Relaxed structures from a DFT study of the aqueous cleavage of the Si-N bond of Si(NH2)2(OH)-NHSiH3 (a cluster model of silicon nitride) by water (helped by H2SO4); 3 further explicit waters, its parts already together

They can include metastable forms and fragments. Learned potentials proposed many of the starting structures.

The reactants' complex (19 H, 3 N, 9 O, 1 S and 2 Si atoms, singlet), relaxed in B3LYP-D4 in a continuum of water:
34
pbc="F F F"
N -0.307 -0.924 1.238
Si -1.28 -0.141 -0.068
N -0.033 0.006 -1.366
O -1.762 1.29 0.443
N -2.531 -1.117 -0.61
Si -4.244 -1.074 -0.251
O 1.898 -2.046 -1.438
O 3.349 -0.419 0.161
S 2.844 0.925 0.539
O 3.934 1.808 0.965
O 2.129 1.521 -0.645
O 1.838 0.771 1.644
O 0.533 -3.452 0.44
O -0.107 2.745 1.76
O 0.993 3.997 -0.432
H -0.848 -0.996 2.111
H -0.005 -1.907 0.989
H 0.492 -0.88 -1.567
H -0.443 0.325 -2.254
H -1.141 1.902 0.989
H 2.401 -2.341 -2.212
H -5.019 -0.528 -1.392
H -4.71 -2.452 0.026
H -4.433 -0.212 0.936
H 2.51 -1.474 -0.904
H 1.492 3.152 -0.556
H 1.062 -3.109 -0.321
H 0.74 0.692 -1.116
H -2.252 -1.878 -1.238
H -0.188 -3.965 0.042
H 0.224 3.366 1.067
H 0.636 2.101 1.856
H 1.67 4.676 -0.298
H 0.56 -0.363 1.464

The products' complex (19 H, 3 N, 9 O, 1 S and 2 Si atoms, singlet), relaxed in B3LYP-D4 in a continuum of water:
34
pbc="F F F"
N -2.303 -1.538 -1.812
Si -1.699 0.321 -1.623
N -1.119 2.177 -1.47
O -2.273 0.279 -0.081
N 2.495 -0.051 0.272
Si 3.298 -0.431 1.869
O 0.791 -2.189 -0.52
O 0.802 2.081 0.66
S 0.122 1.891 1.988
O 0.551 2.938 2.929
O 0.5 0.542 2.499
O -1.351 1.957 1.772
O -2.729 0.67 -2.886
O -0.135 -0.091 -1.973
O -0.543 -1.85 1.785
H -1.818 -2.166 -1.163
H -3.304 -1.632 -1.619
H -1.873 2.83 -1.232
H -0.399 2.254 -0.725
H -1.96 0.943 0.589
H 1.955 -0.87 -0.092
H 2.48 -1.434 2.563
H 4.612 -0.996 1.489
H 3.463 0.839 2.595
H 0.279 -2.194 0.334
H 1.06 -3.103 -0.696
H 3.173 0.207 -0.456
H -0.687 2.525 -2.331
H -2.787 1.583 -3.2
H -0.202 -0.955 2.046
H 0.196 -0.946 -1.615
H 1.817 0.756 0.359
H -0.266 -2.44 2.501
H -2.147 -1.907 -2.755

An intermediate (19 H, 3 N, 9 O, 1 S and 2 Si atoms, singlet), relaxed in B3LYP-D4 in a continuum of water:
34
pbc="F F F"
N 2.315 1.659 -0.998
Si 1.427 -0.122 -0.995
N 0.709 -1.934 -0.95
O 2.514 -0.69 -2.123
N -0.088 0.542 -1.473
Si -0.573 2.004 -2.258
O 1.821 -0.161 0.623
O -0.833 -1.088 3.356
S -0.368 -2.367 2.558
O 1.066 -2.203 2.281
O -0.672 -3.478 3.438
O -1.137 -2.395 1.302
O -0.102 1.103 2.269
O -2.632 -0.668 -0.232
O -2.327 1.806 0.874
H 1.862 2.32 -0.358
H 2.394 2.128 -1.908
H 1.443 -2.621 -0.75
H 0.318 -2.193 -1.861
H 3.152 -0.084 -2.524
H -2.545 0.925 0.477
H -1.993 1.866 -2.653
H 0.258 2.251 -3.467
H -0.427 3.209 -1.398
H -0.9 -0.04 -1.251
H -3.511 -1.046 -0.382
H -0.032 -2.088 -0.246
H 0.602 0.86 1.63
H -0.875 1.412 1.727
H -0.537 -0.203 2.9
H -2.177 -1.289 0.379
H 1.617 -0.96 1.162
H -3.042 1.985 1.503
H 3.276 1.561 -0.653

An intermediate (19 H, 3 N, 9 O, 1 S and 2 Si atoms, singlet), relaxed in B3LYP-D4 in a continuum of water:
34
pbc="F F F"
N -0.738 -2.895 -1.193
Si -0.469 -1.014 -0.715
N -0.468 -1.474 1.07
O 0.998 -1.136 -1.439
N -1.97 -0.576 -1.406
Si -2.895 0.883 -1.192
O -0.216 0.731 -0.178
O 3.221 1.224 1.465
S 2.174 0.654 2.352
O 2.49 0.897 3.763
O 0.855 1.329 2.02
O 2.02 -0.8 2.072
O 2.942 0.761 -1.164
O -1.648 0.46 2.866
O 0.861 2.295 -1.914
H 0.03 -3.491 -0.865
H -1.609 -3.304 -0.834
H -1.083 -0.857 1.645
H 0.494 -1.337 1.479
H 1.677 -0.423 -1.339
H -2.467 -1.289 -1.938
H -2.258 2.072 -1.809
H -3.153 1.186 0.237
H -4.195 0.643 -1.868
H 0.244 0.982 0.72
H 0.146 1.384 -0.876
H -0.748 -2.438 1.279
H -0.761 -3.011 -2.213
H 3.105 0.921 -0.194
H 3.805 0.57 -1.561
H -0.776 0.895 2.729
H -2.278 1.015 2.382
H 1.764 1.922 -1.762
H 0.903 3.218 -1.622

An intermediate (19 H, 3 N, 9 O, 1 S and 2 Si atoms, singlet), relaxed in B3LYP-D4 in a continuum of water:
34
pbc="F F F"
N 1.273 2.101 -0.387
Si 1.427 0.266 -0.996
N 1.548 -1.578 -1.612
O 2.048 0.708 -2.457
N -0.406 0.086 -0.951
Si -1.337 0.238 -2.51
O 2.258 -0.068 0.366
O -0.498 -1.144 2.386
S 0.072 -2.358 1.719
O 1.559 -2.235 1.675
O -0.322 -3.573 2.443
O -0.442 -2.397 0.312
O -1.95 1.804 0.642
O 0.222 1.51 2.323
O -3.064 -0.497 1.69
H 2.191 2.56 -0.366
H 0.931 2.105 0.59
H 2.525 -1.891 -1.595
H 1.22 -1.726 -2.571
H 2.205 1.642 -2.659
H -0.876 0.774 -0.302
H -1.107 1.613 -2.989
H -2.749 -0.012 -2.167
H -0.798 -0.776 -3.436
H -0.606 -0.848 -0.503
H 0.378 1.818 3.228
H 1.011 -2.216 -1.002
H -2.502 1.068 1
H -1.269 1.925 1.34
H -2.169 -0.788 1.995
H 0.061 0.536 2.389
H 2.103 -0.934 0.846
H -3.596 -0.424 2.496
H 0.659 2.711 -0.938

An intermediate (19 H, 3 N, 9 O, 1 S and 2 Si atoms, singlet), relaxed in B3LYP-D4 in a continuum of water:
34
pbc="F F F"
N 1.177 2.485 1.548
Si -0.28 1.267 1.018
N 0.428 0.019 2.032
O 0.27 1.441 -0.53
N -1.736 0.075 0.478
Si -3.124 0.811 -0.424
O 1.017 -3.427 0.015
O 0.903 -1.487 -2.899
S -0.546 -1.354 -2.589
O -1.362 -1.993 -3.631
O -0.901 0.094 -2.468
O -0.818 -1.993 -1.255
O -1.443 2.295 1.611
O 2.32 -1.364 0.779
O 2.555 0.01 -1.356
H 1.116 3.379 1.048
H 2.096 2.095 1.313
H 1.585 -0.816 1.278
H 0.937 0.343 2.857
H -0.185 0.955 -1.274
H -1.358 -0.724 -0.078
H -4.111 1.206 0.603
H -3.702 -0.228 -1.299
H -2.665 1.982 -1.188
H 0.327 -2.959 -0.534
H 1.5 -4.002 -0.598
H -2.124 -0.354 1.327
H -0.189 -0.736 2.336
H -1.189 3.145 1.997
H 2.001 -0.535 -1.978
H 2.499 -0.829 -0.09
H 1.86 -2.237 0.484
H 1.941 0.726 -1.083
H 1.202 2.71 2.549
